Computed properties of Hf3VN (Cmcm)

Hf3VN was derived from Hf3MnN (Cmcm; itself a constructed crystal) by replacing Mn by V.

How was it computed?
r2SCAN: meta-GGA DFT, gave the structure
HSE06: hybrid DFT, relaxed for itself
PBEsol: plane-wave DFT, relaxed for itself
SevenNet-0: machine-learned potential, relaxed for itself

Computing times, on virtual CPUs of a shared Intel Xeon server
Method | k-points | One run
r2SCAN | 9×9×4 | 2.7 min on 1 CPU
PBEsol | 9×9×4 | 2 min on 1 CPU
r2SCAN+rVV10 | 9×9×4 | 89 s on 1 CPU
HSE06 | 9×9×4 | 93 s on 12 CPUs
SevenNet-0 | n/a | under 1 s on 1 CPU
PBEsol+DMFT (w2dynamics) | 12×12×4 | not given
One run is the wall time to compute the 10-atom cell from scratch, at fixed geometry with those k-points, plus any analysis of its bands, orbitals and charges, which differs between methods. DMFT's k-points and times are for primitive cells, which can have fewer atoms, and one run covers its bands and all the iterations of its loop.

A machine-learned potential finds that this structure, once disturbed, distorts and gains at least 9 meV per atom. HSE06 tends to make a metal's bands too wide and its moments too large, so a GGA is often nearer to measurement. The density of states is a broadened average over interpolated bands, and can be 20% or more from the value at the Fermi level itself.

What does the calculation predict?
Property | r2SCAN | HSE06 | PBEsol | SevenNet-0
Formation energy (eV/atom) | −0.696 | −0.638 | −0.687 | −0.712
Volume per atom (Å³) | 16.46 | 16.53 | 16.07 | 16.67
Bulk modulus (GPa) | 160 | n/a | 162 | 139
Density of states within 0.4 eV of E_F (states/eV per atom) | 0.98 | 0.74 | 1.03 | n/a
Shear modulus (GPa) | 70 | n/a | 67 | 33
Debye temperature from elasticity (K) | 315 | n/a | 307 | 217

It has no band gap in r2SCAN, and the states at the Fermi level are mainly Hf d and V d. It has none in HSE06 either. Dynamical mean-field theory (PBEsol+DMFT in w2dynamics; U = 5.8 eV and J = 0.64 eV on V d; a static U of 6 eV on N p) describes the paramagnet at 600 K. Such results depend on U and J, and some true Mott insulators stay metals. The paramagnet is a metal whose quasiparticles are damped, so its mass enhancement is rough. It has a mass enhancement of 1.6 and unscreened d moments of up to 1.1 μB.

What is known of its stability?
At 0 K, PBEsol finds no imaginary vibration at the zone centre, though SevenNet-0 finds it unstable, with imaginary vibration in a supercell of 80 atoms (down to 45i cm⁻¹).

Where are the atoms?
data_Hf3VN
_symmetry_space_group_name_H-M 'Cmcm'
_symmetry_Int_Tables_number 63
_cell_length_a 3.154
_cell_length_b 11.933
_cell_length_c 8.746
_cell_angle_alpha 90
_cell_angle_beta 90
_cell_angle_gamma 90
loop_
_atom_site_label
_atom_site_fract_x
_atom_site_fract_y
_atom_site_fract_z
N1 0 0 0
V1 0 0.2644 0.25
Hf1 0 0.0376 0.75
Hf2 0 0.6326 0.037